Relaxed structures: InAs/In0.1875Al0.8125Sb on InAs(001)

Each layer is strained to the substrate's lattice, and an alloy is one quasirandom cell.

A superlattice of the two layers (Al20As24In28Sb24), relaxed in r2SCAN:
96
Lattice="8.6069 0 0 0 8.6069 0 0 0 37.3594" pbc="T T T"
In 0 0 0.708
In 4.303 0 0.712
In 0 4.303 0.715
In 4.303 4.303 0.751
As 2.15 0 2.241
As 6.457 0 2.241
As 2.142 4.303 2.256
As 6.465 4.303 2.256
In 2.148 2.149 3.778
In 6.459 2.149 3.778
In 2.148 6.458 3.778
In 6.459 6.458 3.778
As 0 2.15 5.306
As 4.303 2.151 5.3
As 0 6.457 5.306
As 4.303 6.456 5.3
In 0 0 6.831
In 4.303 0 6.828
In 0 4.303 6.831
In 4.303 4.303 6.828
As 2.152 0 8.352
As 6.455 0 8.352
As 2.152 4.303 8.357
As 6.455 4.303 8.357
In 2.151 2.149 9.88
In 6.456 2.149 9.88
In 2.151 6.458 9.88
In 6.456 6.458 9.88
As 0 2.148 11.409
As 4.303 2.141 11.402
As 0 6.459 11.409
As 4.303 6.466 11.402
In 0 0 12.944
In 4.303 0 12.945
In 0 4.303 12.93
In 4.303 4.303 12.905
As 2.166 4.303 14.436
As 6.441 4.303 14.436
As 2.15 0 14.477
As 6.457 0 14.477
In 2.165 2.17 15.981
In 6.442 2.17 15.981
In 2.165 6.437 15.981
In 6.442 6.437 15.981
As 0 2.249 17.494
As 4.303 2.154 17.549
As 0 6.358 17.494
As 4.303 6.453 17.549
Al 4.303 0 18.845
In 0 0 18.914
Al 0 4.304 18.883
Al 4.303 4.303 18.853
Sb 2.172 4.303 20.436
Sb 6.435 4.303 20.436
Sb 2.269 0 20.52
Sb 6.338 0 20.52
Al 2.205 2.173 22.031
Al 6.401 2.173 22.031
Al 2.205 6.434 22.031
Al 6.401 6.434 22.031
Sb 0 2.153 23.486
Sb 0 6.454 23.486
Sb 4.303 2.162 23.676
Sb 4.303 6.445 23.676
In 0 0 25.238
Al 4.303 0 25.243
In 0 4.303 25.24
Al 4.303 4.303 25.241
Sb 2.236 0 26.903
Sb 6.371 0 26.903
Sb 2.246 4.303 26.888
Sb 6.36 4.303 26.888
Al 2.195 2.162 28.447
Al 6.412 2.162 28.447
Al 2.195 6.445 28.447
Al 6.412 6.445 28.447
Sb 0 2.232 29.934
Sb 0 6.375 29.934
Sb 4.303 2.15 30.07
Sb 4.303 6.457 30.07
In 0 0 31.598
Al 4.303 0 31.631
Al 0 4.303 31.587
Al 4.303 4.303 31.627
Sb 2.142 4.303 33.175
Sb 6.465 4.303 33.175
Sb 2.228 0 33.263
Sb 6.379 0 33.263
Al 2.161 2.174 34.778
Al 6.446 2.174 34.778
Al 2.161 6.433 34.778
Al 6.446 6.433 34.778
Sb 0 2.155 36.306
Sb 4.303 2.174 36.33
Sb 4.303 6.433 36.33
Sb 0 6.452 36.306
